Relaxed point defects in Au2Ta (I4/mmm)

Each is one defect in a periodic cell, named by the atoms that it adds and removes. Nearby atoms may have rearranged, and its site needn't be the most stable one. Unless it was free, the lattice is the bulk crystal's, which may come from another functional.

One Ta vacancy (Au32Ta15), relaxed in r2SCAN:
47
Lattice="7.3206 -1.4641 -6.0898 1.4641 7.3206 -6.0898 4.3924 7.3206 6.0898" pbc="T T T"
Au 5.856 5.852 -8.081
Au 8.781 5.853 -8.085
Au 8.786 8.771 -8.064
Ta 7.325 1.477 -6.093
Ta 4.396 4.393 -6.087
Ta 7.31 4.385 -6.096
Ta 4.417 7.312 -6.087
Ta 7.305 7.306 -6.095
Ta 10.234 7.312 -6.089
Ta 10.246 10.246 -6.096
Au 5.898 -0.046 -4.189
Au 2.883 5.901 -4.191
Au 2.887 8.744 -4.19
Au 11.75 11.749 -4.192
Au 2.939 2.947 -4.111
Au 5.852 2.913 -4.118
Au 8.779 2.914 -4.121
Au 5.855 5.848 -4.108
Au 8.79 5.852 -4.112
Au 5.851 8.792 -4.115
Au 8.775 8.787 -4.126
Au 11.709 8.782 -4.111
Au 8.801 11.701 -4.116
Au 4.377 1.476 -1.973
Au 1.469 4.395 -1.978
Au 4.402 4.39 -1.964
Au 7.326 4.385 -1.975
Au 4.387 7.325 -1.978
Au 7.322 7.329 -1.982
Au 10.238 10.23 -1.979
Au 4.398 10.263 -1.969
Au 7.325 10.264 -1.971
Au 1.427 1.428 -1.898
Au 10.29 4.433 -1.9
Au 10.294 7.276 -1.898
Au 7.28 13.223 -1.9
Ta 2.931 2.931 0.006
Ta 5.857 2.928 0
Ta 2.943 5.865 -0.001
Ta 5.872 5.871 0.005
Ta 8.76 5.865 -0.002
Ta 5.867 8.792 0.006
Ta 8.781 8.784 -0.003
Ta 5.852 11.7 0.003
Au 4.391 4.406 1.975
Au 4.396 7.324 1.995
Au 7.321 7.326 1.991

One Au vacancy (Au31Ta16), relaxed in r2SCAN:
47
Lattice="7.3206 -1.4641 -6.0898 1.4641 7.3206 -6.0898 4.3924 7.3206 6.0898" pbc="T T T"
Au 5.975 5.859 -8.062
Au 8.786 8.661 -8.056
Ta 7.325 1.478 -6.105
Ta 4.403 4.401 -6.093
Ta 7.323 4.393 -6.082
Ta 4.404 7.325 -6.103
Ta 7.316 7.311 -6.085
Ta 10.242 7.317 -6.084
Ta 7.324 10.236 -6.1
Ta 10.248 10.239 -6.097
Au 5.866 -0.003 -4.108
Au 2.924 2.935 -4.124
Au 5.863 2.925 -4.119
Au 8.779 2.919 -4.113
Au 2.922 5.866 -4.104
Au 5.843 5.863 -4.113
Au 8.781 5.855 -4.114
Au 2.924 8.78 -4.106
Au 5.849 8.779 -4.119
Au 8.783 8.785 -4.12
Au 11.716 8.791 -4.118
Au 8.786 11.716 -4.126
Au 11.717 11.721 -4.112
Au 1.471 1.479 -1.975
Au 4.396 1.463 -1.978
Au 4.388 4.391 -1.969
Au 7.316 4.373 -1.975
Au 10.252 4.394 -1.966
Au 1.466 4.514 -1.97
Au 4.27 7.318 -1.965
Au 7.301 7.323 -1.971
Au 10.254 7.325 -1.966
Au 4.388 10.243 -1.966
Au 7.325 10.25 -1.972
Au 10.252 10.261 -1.972
Au 7.339 13.179 -1.969
Ta 0.009 0.015 0.004
Ta 2.923 2.932 -0.008
Ta 8.777 5.848 -0.009
Ta 2.923 5.856 0.005
Ta 5.846 5.854 -0.01
Ta 5.851 8.785 -0.006
Ta 8.785 8.786 -0.001
Ta 5.863 11.715 -0.006
Au 4.39 4.386 1.965
Au 4.397 7.317 1.969
Au 7.326 7.315 1.965
